Relaxed structures from a DFT study of C at the coincidence interface of Rh(111) with two sheets of graphene

They can include metastable forms and reference structures, such as a clean host or a free molecule. Learned potentials proposed many of the starting structures, and made any amorphous part.

A periodic cell (C64Rh91), relaxed in r2SCAN+rVV10 with the first 45 atoms held:
155
Lattice="9.3746 2.3196 0 -6.6962 6.9589 0 0 0 22.1977" pbc="T T T"
C -3.356 3.497 15.655
C 5.347 3.485 15.655
C 4 3.873 15.656
C 6.356 4.457 15.656
C 3.663 5.233 15.655
C 4.673 6.205 15.656
C 5.68 2.144 15.91
C 3.005 2.914 15.913
C 7.684 4.075 15.913
C -2.361 4.456 15.91
C 2.336 5.615 15.91
C 4.34 7.546 15.913
C 4.676 1.186 16.094
C 3.344 1.572 16.113
C 7.012 1.767 16.105
C -0.698 2.72 16.113
C 8.012 2.727 16.094
C 1.674 3.304 16.094
C -1.03 4.066 16.094
C 1.343 4.65 16.105
C -2.7 5.798 16.105
C -4.032 6.185 16.094
C 2.008 6.963 16.094
C 3.008 7.923 16.113
C 2.346 0.584 16.37
C 0.992 0.979 16.419
C 0.657 2.349 16.37
C 9.347 2.323 16.37
C -0.012 5.023 16.354
C -0.347 6.391 16.391
C -1.7 6.785 16.354
C 0.67 7.366 16.354
Rh 0.968 2.531 18.628
Rh 9.034 2.502 18.628
Rh -0.329 4.842 18.623
Rh -4.348 7.182 18.628
Rh -1.699 7.15 18.623
Rh 0.985 7.182 18.623
Rh -1.703 2.513 18.7
Rh 3.668 2.546 18.7
Rh 6.334 2.536 18.697
Rh -3.027 4.827 18.697
Rh 5.01 4.845 18.724
Rh 2.348 4.853 18.697
Rh 3.69 7.157 18.7
Rh 0.991 0.979 0.808
Rh 3.675 0.978 0.805
Rh -3.029 3.299 0.805
Rh -0.351 3.305 0.805
Rh 2.331 3.3 0.807
Rh 5.01 3.3 0.805
Rh 7.686 3.299 0.808
Rh -4.366 5.617 0.808
Rh -1.688 5.619 0.799
Rh 0.99 5.618 0.799
Rh 3.669 5.615 0.805
Rh -0.348 7.938 0.8
Rh 2.326 7.933 0.805
Rh -1.687 2.523 3.002
Rh 0.989 2.524 3.003
Rh 3.665 2.526 3.002
Rh 6.35 2.523 2.998
Rh 9.028 2.526 3.003
Rh -3.027 4.849 2.998
Rh -0.351 4.844 2.997
Rh 2.325 4.844 2.997
Rh 5.008 4.845 2.995
Rh -4.368 7.167 3.003
Rh -1.689 7.167 2.997
Rh 0.992 7.164 2.997
Rh 3.67 7.167 3.001
Rh -0.352 1.753 5.197
Rh 2.329 1.755 5.197
Rh 5.007 1.755 5.196
Rh -1.69 4.073 5.196
Rh 0.989 4.075 5.195
Rh 3.668 4.075 5.197
Rh 6.344 4.073 5.197
Rh -5.706 6.392 5.197
Rh -3.027 6.392 5.195
Rh -0.35 6.393 5.196
Rh 2.329 6.392 5.196
Rh 5.008 6.392 5.196
Rh 0.988 8.711 5.195
Rh 0.988 0.98 7.359
Rh 3.667 0.98 7.361
Rh -3.031 3.299 7.367
Rh -0.351 3.299 7.36
Rh 2.329 3.299 7.363
Rh 5.006 3.301 7.366
Rh 7.685 3.301 7.363
Rh -4.37 5.619 7.363
Rh -1.692 5.618 7.363
Rh 0.99 5.619 7.363
Rh 3.668 5.618 7.366
Rh -0.351 7.94 7.363
Rh 2.328 7.939 7.361
Rh -1.688 2.527 9.517
Rh 0.982 2.522 9.512
Rh 3.666 2.522 9.518
Rh 6.354 2.521 9.515
Rh 9.028 2.521 9.512
Rh -0.357 4.846 9.509
Rh 2.319 4.838 9.515
Rh 5.006 4.845 9.532
Rh -3.032 4.855 9.515
Rh -4.369 7.17 9.512
Rh -1.688 7.168 9.509
Rh 0.989 7.159 9.509
Rh 3.663 7.165 9.517
C 5.338 3.487 12.544
C 5.003 4.844 12.477
C 3.661 5.232 12.544
C 6.011 5.813 12.544
C 4.333 2.521 12.619
C 2.993 2.91 12.63
C -2.025 3.106 12.619
C 6.677 3.101 12.62
C 7.683 4.07 12.631
C 2.657 4.266 12.618
C -3.699 4.845 12.619
C 3.327 6.586 12.618
C 4.334 7.552 12.63
C 2.326 0.591 12.722
C 4.669 1.171 12.745
C -0.354 1.365 12.71
C 7.01 1.751 12.747
C 1.991 1.945 12.71
C 0.651 2.332 12.723
C 9.355 2.331 12.722
C -1.023 4.071 12.745
C 1.321 4.653 12.746
C -2.696 5.809 12.746
C -5.376 6.583 12.71
C 1.99 6.971 12.745
C 0.317 3.685 12.758
C -1.358 5.423 12.806
C 0.986 6.005 12.805
C -3.031 7.162 12.758
C -0.689 7.744 12.806
C 1.654 8.323 12.758
C -0.354 6.391 12.859
Rh 2.324 1.747 20.843
Rh 5.011 1.739 20.833
Rh -0.34 1.75 20.843
Rh -1.677 4.081 20.833
Rh 0.986 4.06 20.823
Rh 3.66 4.064 20.842
Rh 6.36 4.068 20.842
Rh -5.708 6.402 20.843
Rh -3.035 6.403 20.824
Rh -0.348 6.392 20.824
Rh 2.317 6.397 20.833
Rh 5.006 6.404 20.842
Rh 1.004 8.713 20.824

A periodic cell (C64Rh91), relaxed in r2SCAN+rVV10 with the first 45 atoms held:
155
Lattice="9.3746 2.3196 0 -6.6962 6.9589 0 0 0 22.1977" pbc="T T T"
C -3.356 3.497 15.655
C 5.347 3.485 15.655
C 4 3.873 15.656
C 6.356 4.457 15.656
C 3.663 5.233 15.655
C 4.673 6.205 15.656
C 5.68 2.144 15.91
C 3.005 2.914 15.913
C 7.684 4.075 15.913
C -2.361 4.456 15.91
C 2.336 5.615 15.91
C 4.34 7.546 15.913
C 4.676 1.186 16.094
C 3.344 1.572 16.113
C 7.012 1.767 16.105
C -0.698 2.72 16.113
C 8.012 2.727 16.094
C 1.674 3.304 16.094
C -1.03 4.066 16.094
C 1.343 4.65 16.105
C -2.7 5.798 16.105
C -4.032 6.185 16.094
C 2.008 6.963 16.094
C 3.008 7.923 16.113
C 2.346 0.584 16.37
C 0.992 0.979 16.419
C 0.657 2.349 16.37
C 9.347 2.323 16.37
C -0.012 5.023 16.354
C -0.347 6.391 16.391
C -1.7 6.785 16.354
C 0.67 7.366 16.354
Rh 0.968 2.531 18.628
Rh 9.034 2.502 18.628
Rh -0.329 4.842 18.623
Rh -4.348 7.182 18.628
Rh -1.699 7.15 18.623
Rh 0.985 7.182 18.623
Rh -1.703 2.513 18.7
Rh 3.668 2.546 18.7
Rh 6.334 2.536 18.697
Rh -3.027 4.827 18.697
Rh 5.01 4.845 18.724
Rh 2.348 4.853 18.697
Rh 3.69 7.157 18.7
Rh 0.991 0.978 0.808
Rh 3.676 0.976 0.805
Rh -3.028 3.298 0.805
Rh -0.35 3.303 0.805
Rh 2.332 3.298 0.807
Rh 5.011 3.298 0.805
Rh 7.686 3.297 0.808
Rh -4.365 5.615 0.808
Rh -1.688 5.617 0.799
Rh 0.991 5.616 0.799
Rh 3.67 5.614 0.805
Rh -0.347 7.936 0.8
Rh 2.327 7.931 0.805
Rh -1.687 2.521 3.002
Rh 0.989 2.522 3.003
Rh 3.666 2.524 3.002
Rh 6.35 2.521 2.998
Rh 9.028 2.523 3.003
Rh -3.026 4.847 2.998
Rh -0.35 4.842 2.997
Rh 2.326 4.842 2.998
Rh 5.009 4.843 2.996
Rh -4.368 7.165 3.003
Rh -1.688 7.165 2.997
Rh 0.993 7.162 2.997
Rh 3.671 7.165 3.002
Rh -0.351 1.751 5.198
Rh 2.33 1.752 5.197
Rh 5.008 1.752 5.196
Rh -1.689 4.07 5.196
Rh 0.99 4.072 5.195
Rh 3.669 4.072 5.197
Rh 6.345 4.07 5.197
Rh -5.705 6.389 5.197
Rh -3.026 6.39 5.195
Rh -0.349 6.39 5.196
Rh 2.33 6.39 5.196
Rh 5.009 6.389 5.196
Rh 0.989 8.709 5.195
Rh 0.99 0.976 7.359
Rh 3.668 0.977 7.36
Rh -3.03 3.296 7.367
Rh -0.35 3.296 7.361
Rh 2.33 3.295 7.362
Rh 5.007 3.298 7.366
Rh 7.686 3.298 7.363
Rh -4.369 5.616 7.363
Rh -1.691 5.615 7.363
Rh 0.991 5.615 7.363
Rh 3.67 5.615 7.366
Rh -0.35 7.937 7.364
Rh 2.329 7.936 7.361
Rh -1.687 2.524 9.518
Rh 0.982 2.519 9.511
Rh 3.666 2.518 9.517
Rh 6.355 2.518 9.515
Rh 9.029 2.517 9.512
Rh -0.355 4.843 9.509
Rh 2.32 4.834 9.514
Rh 5.007 4.84 9.532
Rh -3.03 4.851 9.516
Rh -4.368 7.166 9.513
Rh -1.687 7.165 9.509
Rh 0.99 7.156 9.508
Rh 3.665 7.16 9.517
C 5.362 3.425 12.55
C 5.026 4.781 12.478
C 3.684 5.17 12.545
C 6.034 5.75 12.539
C 4.357 2.459 12.623
C 3.017 2.848 12.633
C -2.002 3.043 12.616
C 6.7 3.038 12.625
C 7.706 4.008 12.635
C 2.68 4.204 12.623
C -3.676 4.783 12.606
C 3.349 6.523 12.615
C 4.356 7.489 12.62
C -0.331 1.302 12.711
C 2.014 1.882 12.708
C 0.674 2.269 12.723
C -1 4.008 12.742
C 1.345 4.59 12.748
C -2.673 5.747 12.734
C -5.353 6.52 12.701
C 2.013 6.908 12.745
C -3.008 7.1 12.749
C -4.347 7.487 12.713
C -2.004 8.067 12.744
C 2.682 9.227 12.721
C 0.34 3.623 12.759
C -1.335 5.36 12.799
C 1.01 5.942 12.807
C -0.666 7.681 12.808
C 1.677 8.261 12.76
C 0.337 8.647 12.752
C -0.33 6.328 12.857
Rh -0.339 1.749 20.843
Rh 2.324 1.746 20.843
Rh 5.011 1.738 20.833
Rh -1.676 4.08 20.833
Rh 0.986 4.059 20.824
Rh 3.661 4.063 20.842
Rh 6.36 4.067 20.843
Rh -5.707 6.401 20.843
Rh -3.035 6.402 20.824
Rh -0.348 6.391 20.824
Rh 2.318 6.396 20.833
Rh 5.007 6.403 20.842
Rh 1.005 8.712 20.824

A slab (C65Rh91), relaxed in r2SCAN+rVV10 with the first 45 atoms held:
156
Lattice="9.3746 2.3196 0 -6.6962 6.9589 0 0 0 32.23" pbc="T T F"
C -3.356 3.497 9.67
C 5.347 3.485 9.67
C 4 3.873 9.671
C 6.356 4.457 9.671
C 3.663 5.233 9.67
C 4.673 6.205 9.671
C 5.68 2.144 9.925
C 3.005 2.914 9.928
C 7.684 4.075 9.928
C -2.361 4.456 9.925
C 2.336 5.615 9.925
C 4.34 7.546 9.928
C 4.676 1.186 10.109
C 3.344 1.572 10.128
C 7.012 1.767 10.12
C -0.698 2.72 10.128
C 8.012 2.727 10.109
C 1.674 3.304 10.109
C -1.03 4.066 10.109
C 1.343 4.65 10.12
C -2.7 5.798 10.12
C -4.032 6.185 10.109
C 2.008 6.963 10.109
C 3.008 7.923 10.128
C 2.346 0.584 10.385
C 0.992 0.979 10.434
C 0.657 2.349 10.385
C 9.347 2.323 10.385
C -0.012 5.023 10.369
C -0.347 6.391 10.406
C -1.7 6.785 10.369
C 0.67 7.366 10.369
Rh 0.968 2.531 12.643
Rh 9.034 2.502 12.643
Rh -0.329 4.842 12.638
Rh -4.348 7.182 12.643
Rh -1.699 7.15 12.638
Rh 0.985 7.182 12.638
Rh -1.703 2.513 12.715
Rh 3.668 2.546 12.715
Rh 6.334 2.536 12.712
Rh -3.027 4.827 12.712
Rh 5.01 4.845 12.739
Rh 2.348 4.853 12.712
Rh 3.69 7.157 12.715
C 5.212 3.369 6.535
C 4.877 4.723 6.498
C 3.538 5.11 6.535
C 5.883 5.69 6.518
C 4.208 2.404 6.597
C 2.869 2.79 6.619
C -2.153 2.984 6.568
C 6.552 2.983 6.578
C -1.15 3.949 6.641
C 7.556 3.95 6.59
C 2.534 4.144 6.596
C -3.827 4.724 6.569
C -2.824 5.689 6.642
C 3.203 6.463 6.579
C 1.865 6.849 6.649
C 4.208 7.43 6.592
C 0.19 8.59 6.649
C -0.48 1.244 6.658
C 1.865 1.824 6.677
C 0.525 2.21 6.677
C 0.19 3.564 6.671
C 1.195 4.53 6.659
C -1.484 5.303 6.667
C 0.86 5.883 6.677
C -0.48 6.269 6.7
C -5.502 6.462 6.66
C -3.158 7.043 6.673
C -4.497 7.429 6.679
C -0.814 7.623 6.678
C -2.154 8.01 6.66
C 1.529 8.203 6.664
C 2.534 9.169 6.667
Rh 5.012 1.739 14.849
Rh 0.986 4.06 14.839
Rh -3.033 6.403 14.841
Rh -0.346 6.392 14.84
Rh 2.319 6.397 14.849
Rh 1.006 8.713 14.842
Rh -0.338 1.75 14.859
Rh 2.324 1.747 14.86
Rh -1.676 4.081 14.852
Rh 3.66 4.064 14.861
Rh 6.361 4.068 14.859
Rh -5.705 6.4 14.86
Rh 5.008 6.404 14.858
Rh 0.993 0.979 17.025
Rh 3.676 0.978 17.021
Rh -3.029 3.3 17.02
Rh -0.349 3.305 17.02
Rh 2.332 3.299 17.026
Rh 5.012 3.299 17.02
Rh 7.687 3.3 17.023
Rh -4.365 5.619 17.024
Rh -1.688 5.619 17.016
Rh 0.992 5.618 17.014
Rh 3.67 5.617 17.02
Rh -0.347 7.938 17.013
Rh 2.328 7.934 17.022
Rh -1.685 2.524 19.217
Rh 0.99 2.529 19.22
Rh 3.669 2.526 19.22
Rh 6.353 2.522 19.213
Rh 9.03 2.528 19.222
Rh -3.024 4.848 19.215
Rh -0.347 4.845 19.213
Rh 2.326 4.845 19.213
Rh 5.01 4.845 19.21
Rh -4.365 7.167 19.227
Rh -1.681 7.166 19.212
Rh 0.995 7.163 19.213
Rh 3.67 7.165 19.218
Rh -0.35 1.746 21.412
Rh 2.335 1.751 21.416
Rh 5.007 1.759 21.407
Rh -1.683 4.071 21.413
Rh 0.994 4.069 21.412
Rh 3.674 4.076 21.413
Rh 6.35 4.072 21.415
Rh -5.7 6.394 21.416
Rh -3.025 6.392 21.41
Rh -0.351 6.395 21.41
Rh 2.338 6.395 21.412
Rh 5.019 6.392 21.407
Rh 0.991 8.71 21.413
Rh 0.99 0.98 23.581
Rh 3.675 0.982 23.58
Rh -3.017 3.3 23.584
Rh -0.338 3.304 23.586
Rh 2.326 3.31 23.588
Rh 5.007 3.303 23.583
Rh 7.688 3.293 23.586
Rh -4.36 5.616 23.581
Rh -1.672 5.62 23.588
Rh 0.994 5.62 23.57
Rh 3.666 5.623 23.585
Rh -0.346 7.93 23.586
Rh 2.327 7.928 23.587
Rh -1.689 2.506 25.742
Rh 0.998 2.477 25.724
Rh 3.677 2.516 25.741
Rh 6.334 2.538 25.742
Rh 9.035 2.536 25.741
Rh -3.036 4.845 25.741
Rh 5.03 4.853 25.741
Rh -4.363 7.165 25.73
Rh -1.73 7.186 25.724
Rh 3.713 7.195 25.724
Rh -0.416 4.799 25.805
Rh 2.408 4.81 25.804
Rh 0.988 7.247 25.803
C 0.992 5.618 26.744

A slab (C64Rh91), relaxed in r2SCAN+rVV10 with the first 45 atoms held:
155
Lattice="9.3746 2.3196 0 -6.6962 6.9589 0 0 0 32.23" pbc="T T F"
C -3.356 3.497 9.67
C 5.347 3.485 9.67
C 4 3.873 9.671
C 6.356 4.457 9.671
C 3.663 5.233 9.67
C 4.673 6.205 9.671
C 5.68 2.144 9.925
C 3.005 2.914 9.928
C 7.684 4.075 9.928
C -2.361 4.456 9.925
C 2.336 5.615 9.925
C 4.34 7.546 9.928
C 4.676 1.186 10.109
C 3.344 1.572 10.128
C 7.012 1.767 10.12
C -0.698 2.72 10.128
C 8.012 2.727 10.109
C 1.674 3.304 10.109
C -1.03 4.066 10.109
C 1.343 4.65 10.12
C -2.7 5.798 10.12
C -4.032 6.185 10.109
C 2.008 6.963 10.109
C 3.008 7.923 10.128
C 2.346 0.584 10.385
C 0.992 0.979 10.434
C 0.657 2.349 10.385
C 9.347 2.323 10.385
C -0.012 5.023 10.369
C -0.347 6.391 10.406
C -1.7 6.785 10.369
C 0.67 7.366 10.369
Rh 0.968 2.531 12.643
Rh 9.034 2.502 12.643
Rh -0.329 4.842 12.638
Rh -4.348 7.182 12.643
Rh -1.699 7.15 12.638
Rh 0.985 7.182 12.638
Rh -1.703 2.513 12.715
Rh 3.668 2.546 12.715
Rh 6.334 2.536 12.712
Rh -3.027 4.827 12.712
Rh 5.01 4.845 12.739
Rh 2.348 4.853 12.712
Rh 3.69 7.157 12.715
C 5.209 3.449 6.53
C 4.874 4.803 6.498
C 3.535 5.19 6.537
C 5.879 5.77 6.523
C 6.883 1.711 6.646
C 4.205 2.484 6.589
C 2.866 2.87 6.612
C -2.156 3.064 6.569
C 6.549 3.063 6.573
C -1.153 4.029 6.642
C 7.553 4.03 6.587
C 2.531 4.224 6.593
C -3.83 4.804 6.578
C -2.827 5.769 6.648
C 3.2 6.543 6.586
C 4.205 7.51 6.602
C 2.196 0.551 6.681
C 4.54 1.131 6.655
C -0.483 1.324 6.657
C 1.862 1.905 6.673
C 0.522 2.291 6.675
C 9.227 2.29 6.67
C 0.187 3.644 6.669
C 1.192 4.61 6.658
C -1.487 5.383 6.671
C 0.857 5.963 6.679
C -0.483 6.35 6.701
C -5.505 6.543 6.666
C 1.862 6.929 6.654
C -3.161 7.123 6.674
C -0.818 7.704 6.675
C 1.526 8.283 6.666
Rh 5.012 1.739 14.85
Rh -1.675 4.081 14.85
Rh 0.987 4.06 14.84
Rh -3.033 6.403 14.84
Rh -0.346 6.392 14.841
Rh 2.319 6.398 14.85
Rh 1.006 8.713 14.84
Rh -0.337 1.75 14.86
Rh 2.325 1.747 14.86
Rh 3.661 4.064 14.859
Rh 6.361 4.068 14.859
Rh -5.705 6.401 14.86
Rh 5.008 6.404 14.859
Rh 0.992 0.98 17.025
Rh 3.676 0.979 17.02
Rh -3.028 3.301 17.02
Rh -0.35 3.305 17.02
Rh 2.332 3.301 17.024
Rh 5.011 3.301 17.021
Rh 7.687 3.3 17.023
Rh -4.365 5.618 17.023
Rh -1.687 5.62 17.014
Rh 0.992 5.619 17.014
Rh 3.671 5.617 17.02
Rh -0.347 7.939 17.014
Rh 2.327 7.934 17.02
Rh -1.684 2.525 19.218
Rh 0.991 2.525 19.221
Rh 3.668 2.527 19.218
Rh 6.352 2.524 19.214
Rh 9.03 2.527 19.221
Rh -0.348 4.846 19.213
Rh 2.327 4.846 19.214
Rh 5.01 4.847 19.211
Rh -3.023 4.851 19.214
Rh -4.365 7.168 19.221
Rh -1.686 7.168 19.213
Rh 0.994 7.166 19.213
Rh 3.672 7.17 19.218
Rh -0.347 1.754 21.417
Rh 2.334 1.756 21.417
Rh 5.012 1.755 21.412
Rh -1.685 4.074 21.412
Rh 0.994 4.076 21.413
Rh 3.673 4.075 21.412
Rh 6.35 4.074 21.412
Rh -5.702 6.393 21.417
Rh -3.022 6.393 21.413
Rh -0.345 6.394 21.411
Rh 2.333 6.393 21.413
Rh 5.012 6.393 21.412
Rh 0.993 8.712 21.413
Rh 0.994 0.982 23.585
Rh 3.673 0.981 23.585
Rh -3.024 3.301 23.583
Rh -0.346 3.302 23.585
Rh 2.333 3.302 23.585
Rh 5.011 3.301 23.583
Rh 7.689 3.301 23.585
Rh -4.363 5.621 23.585
Rh -1.684 5.621 23.586
Rh 0.993 5.622 23.586
Rh 3.672 5.621 23.583
Rh -0.346 7.94 23.586
Rh 2.332 7.94 23.585
Rh -1.687 2.529 25.734
Rh 0.993 2.529 25.733
Rh 3.671 2.53 25.734
Rh 6.348 2.529 25.733
Rh 9.028 2.53 25.733
Rh -3.025 4.848 25.733
Rh -0.347 4.849 25.734
Rh 2.332 4.85 25.733
Rh 5.01 4.849 25.733
Rh -4.365 7.168 25.733
Rh -1.687 7.169 25.734
Rh 0.993 7.169 25.734
Rh 3.671 7.169 25.734

A slab (C65Rh91), relaxed in r2SCAN+rVV10 with the first 45 atoms held:
156
Lattice="9.3746 2.3196 0 -6.6962 6.9589 0 0 0 32.23" pbc="T T F"
C -3.356 3.497 9.67
C 5.347 3.485 9.67
C 4 3.873 9.671
C 6.356 4.457 9.671
C 3.663 5.233 9.67
C 4.673 6.205 9.671
C 5.68 2.144 9.925
C 3.005 2.914 9.928
C 7.684 4.075 9.928
C -2.361 4.456 9.925
C 2.336 5.615 9.925
C 4.34 7.546 9.928
C 4.676 1.186 10.109
C 3.344 1.572 10.128
C 7.012 1.767 10.12
C -0.698 2.72 10.128
C 8.012 2.727 10.109
C 1.674 3.304 10.109
C -1.03 4.066 10.109
C 1.343 4.65 10.12
C -2.7 5.798 10.12
C -4.032 6.185 10.109
C 2.008 6.963 10.109
C 3.008 7.923 10.128
C 2.346 0.584 10.385
C 0.992 0.979 10.434
C 0.657 2.349 10.385
C 9.347 2.323 10.385
C -0.012 5.023 10.369
C -0.347 6.391 10.406
C -1.7 6.785 10.369
C 0.67 7.366 10.369
Rh 0.968 2.531 12.643
Rh 9.034 2.502 12.643
Rh -0.329 4.842 12.638
Rh -4.348 7.182 12.643
Rh -1.699 7.15 12.638
Rh 0.985 7.182 12.638
Rh -1.703 2.513 12.715
Rh 3.668 2.546 12.715
Rh 6.334 2.536 12.712
Rh -3.027 4.827 12.712
Rh 5.01 4.845 12.739
Rh 2.348 4.853 12.712
Rh 3.69 7.157 12.715
C 5.222 3.518 6.53
C 4.887 4.872 6.502
C 3.547 5.259 6.543
C 5.892 5.839 6.529
C 6.895 1.78 6.649
C 4.217 2.552 6.589
C 2.878 2.939 6.614
C -2.143 3.132 6.573
C 6.561 3.132 6.575
C -1.14 4.098 6.648
C 7.566 4.098 6.59
C 2.543 4.292 6.597
C -3.818 4.872 6.588
C 3.213 6.612 6.596
C 4.217 7.578 6.612
C 2.209 0.619 6.687
C 4.552 1.2 6.658
C -0.471 1.393 6.661
C 1.874 1.973 6.676
C 0.534 2.359 6.678
C 9.239 2.359 6.678
C 0.199 3.712 6.673
C 1.205 4.678 6.663
C -1.475 5.451 6.678
C -2.814 5.838 6.656
C 0.87 6.032 6.686
C -0.47 6.418 6.708
C -5.492 6.611 6.676
C 1.874 6.998 6.663
C -3.149 7.192 6.68
C -0.805 7.772 6.679
C 1.539 8.351 6.673
Rh -1.675 4.08 14.849
Rh 0.986 4.059 14.841
Rh -3.033 6.401 14.84
Rh -0.347 6.391 14.841
Rh 2.319 6.398 14.85
Rh 1.006 8.714 14.841
Rh -0.337 1.749 14.861
Rh 2.324 1.747 14.86
Rh 5.011 1.74 14.851
Rh 3.66 4.064 14.858
Rh 6.36 4.068 14.858
Rh -5.705 6.401 14.859
Rh 5.008 6.404 14.86
Rh 0.992 0.978 17.024
Rh 3.676 0.979 17.02
Rh -3.028 3.301 17.02
Rh -0.351 3.305 17.02
Rh 2.333 3.301 17.023
Rh 5.014 3.3 17.024
Rh 7.687 3.299 17.023
Rh -4.366 5.617 17.024
Rh -1.688 5.622 17.018
Rh 0.991 5.618 17.014
Rh 3.671 5.616 17.021
Rh -0.347 7.938 17.013
Rh 2.325 7.932 17.023
Rh -1.684 2.524 19.216
Rh 0.991 2.524 19.219
Rh 3.665 2.532 19.22
Rh 6.355 2.527 19.216
Rh 9.036 2.526 19.222
Rh -3.026 4.848 19.216
Rh -0.352 4.84 19.214
Rh 2.327 4.845 19.211
Rh 5.009 4.849 19.213
Rh -4.366 7.168 19.218
Rh -1.691 7.167 19.215
Rh 0.996 7.161 19.215
Rh 3.675 7.168 19.22
Rh 5.009 1.742 21.396
Rh -0.349 1.755 21.416
Rh 2.332 1.752 21.416
Rh -1.685 4.077 21.415
Rh 0.995 4.075 21.412
Rh 3.675 4.071 21.416
Rh 6.344 4.073 21.415
Rh -5.706 6.391 21.42
Rh -3.02 6.389 21.416
Rh -0.335 6.397 21.394
Rh 2.334 6.396 21.416
Rh 5.011 6.392 21.419
Rh 0.983 8.719 21.397
Rh 0.991 0.974 23.579
Rh 3.673 0.976 23.58
Rh -3.03 3.305 23.59
Rh -0.351 3.306 23.579
Rh 2.338 3.302 23.579
Rh 5.014 3.303 23.585
Rh 7.685 3.301 23.58
Rh -4.365 5.612 23.59
Rh -1.689 5.621 23.587
Rh 0.996 5.623 23.581
Rh 3.679 5.622 23.59
Rh -0.347 7.939 23.573
Rh 2.332 7.935 23.585
Rh -1.639 2.504 25.731
Rh 0.992 2.526 25.729
Rh 3.667 2.524 25.73
Rh 6.362 2.521 25.729
Rh 9.027 2.53 25.73
Rh -0.344 4.845 25.731
Rh 2.289 4.816 25.73
Rh -4.369 7.217 25.731
Rh -1.688 7.181 25.73
Rh 0.981 7.158 25.73
Rh 5.017 4.752 25.86
Rh -2.947 4.898 25.858
Rh 3.588 7.205 25.855
C 5.01 6.394 26.766

A slab (C65Rh91), relaxed in r2SCAN+rVV10 with the first 45 atoms held:
156
Lattice="9.3746 2.3196 0 -6.6962 6.9589 0 0 0 32.23" pbc="T T F"
C -3.356 3.497 9.67
C 5.347 3.485 9.67
C 4 3.873 9.671
C 6.356 4.457 9.671
C 3.663 5.233 9.67
C 4.673 6.205 9.671
C 5.68 2.144 9.925
C 3.005 2.914 9.928
C 7.684 4.075 9.928
C -2.361 4.456 9.925
C 2.336 5.615 9.925
C 4.34 7.546 9.928
C 4.676 1.186 10.109
C 3.344 1.572 10.128
C 7.012 1.767 10.12
C -0.698 2.72 10.128
C 8.012 2.727 10.109
C 1.674 3.304 10.109
C -1.03 4.066 10.109
C 1.343 4.65 10.12
C -2.7 5.798 10.12
C -4.032 6.185 10.109
C 2.008 6.963 10.109
C 3.008 7.923 10.128
C 2.346 0.584 10.385
C 0.992 0.979 10.434
C 0.657 2.349 10.385
C 9.347 2.323 10.385
C -0.012 5.023 10.369
C -0.347 6.391 10.406
C -1.7 6.785 10.369
C 0.67 7.366 10.369
Rh 0.968 2.531 12.643
Rh 9.034 2.502 12.643
Rh -0.329 4.842 12.638
Rh -4.348 7.182 12.643
Rh -1.699 7.15 12.638
Rh 0.985 7.182 12.638
Rh -1.703 2.513 12.715
Rh 3.668 2.546 12.715
Rh 6.334 2.536 12.712
Rh -3.027 4.827 12.712
Rh 5.01 4.845 12.739
Rh 2.348 4.853 12.712
Rh 3.69 7.157 12.715
C 1.061 0.947 5.861
C 4.072 3.844 6.547
C 5.079 4.813 6.52
C 4.743 6.169 6.548
C 5.75 2.101 6.639
C 4.4 2.483 6.606
C -1.939 3.07 6.609
C 6.766 3.069 6.609
C 2.724 4.224 6.598
C -2.283 4.431 6.641
C 6.421 4.426 6.553
C -3.629 4.827 6.608
C 2.394 5.588 6.627
C 3.4 6.566 6.599
C -0.209 1.314 6.654
C 3.414 1.516 6.664
C 2.014 1.864 6.653
C -0.608 2.7 6.663
C 8.089 2.672 6.664
C 1.72 3.276 6.658
C 0.388 3.666 6.694
C 0.055 5.011 6.722
C -1.284 5.392 6.716
C 1.063 5.972 6.707
C -3.948 6.171 6.666
C -5.318 6.623 6.654
C -1.613 6.745 6.728
C -2.944 7.129 6.701
C 0.723 7.323 6.722
C -0.613 7.715 6.716
C 3.056 7.904 6.659
C 1.722 8.284 6.695
C 1.061 0.948 7.436
Rh 5.012 1.739 14.85
Rh -1.675 4.081 14.85
Rh 0.987 4.059 14.84
Rh -3.033 6.403 14.84
Rh -0.346 6.392 14.841
Rh 2.319 6.397 14.85
Rh 1.007 8.713 14.84
Rh -0.337 1.749 14.86
Rh 2.325 1.747 14.859
Rh 3.661 4.064 14.859
Rh 6.362 4.068 14.859
Rh -5.705 6.401 14.859
Rh 5.008 6.404 14.859
Rh 0.993 0.98 17.024
Rh 3.677 0.979 17.02
Rh -3.028 3.3 17.02
Rh -0.349 3.305 17.02
Rh 2.332 3.301 17.023
Rh 5.011 3.301 17.021
Rh 7.687 3.3 17.023
Rh -4.364 5.618 17.023
Rh -1.687 5.619 17.014
Rh 0.992 5.619 17.014
Rh 3.671 5.617 17.02
Rh -0.347 7.939 17.014
Rh 2.327 7.934 17.02
Rh -1.684 2.524 19.218
Rh 0.992 2.525 19.221
Rh 3.668 2.527 19.218
Rh 6.353 2.523 19.214
Rh 9.031 2.527 19.22
Rh -0.347 4.845 19.213
Rh 2.328 4.846 19.214
Rh 5.011 4.846 19.211
Rh -3.023 4.85 19.214
Rh -4.365 7.168 19.221
Rh -1.686 7.167 19.213
Rh 0.995 7.166 19.213
Rh 3.673 7.169 19.218
Rh -0.346 1.754 21.417
Rh 2.334 1.755 21.417
Rh 5.012 1.754 21.412
Rh -1.685 4.074 21.412
Rh 0.994 4.075 21.412
Rh 3.673 4.075 21.412
Rh 6.35 4.074 21.412
Rh -5.701 6.392 21.417
Rh -3.022 6.393 21.412
Rh -0.345 6.393 21.411
Rh 2.334 6.393 21.412
Rh 5.013 6.392 21.412
Rh 0.993 8.712 21.413
Rh 0.994 0.982 23.585
Rh 3.673 0.981 23.584
Rh -3.023 3.301 23.583
Rh -0.345 3.302 23.584
Rh 2.333 3.302 23.585
Rh 5.012 3.301 23.583
Rh 7.69 3.301 23.585
Rh -4.362 5.62 23.585
Rh -1.683 5.621 23.585
Rh 0.994 5.622 23.585
Rh 3.672 5.621 23.583
Rh -0.345 7.94 23.585
Rh 2.333 7.94 23.584
Rh -1.686 2.529 25.733
Rh 0.993 2.529 25.733
Rh 3.671 2.529 25.733
Rh 6.349 2.529 25.733
Rh 9.028 2.529 25.733
Rh -3.025 4.848 25.733
Rh -0.347 4.848 25.734
Rh 2.332 4.849 25.733
Rh 5.011 4.849 25.733
Rh -4.364 7.168 25.733
Rh -1.686 7.169 25.734
Rh 0.993 7.169 25.734
Rh 3.672 7.168 25.733
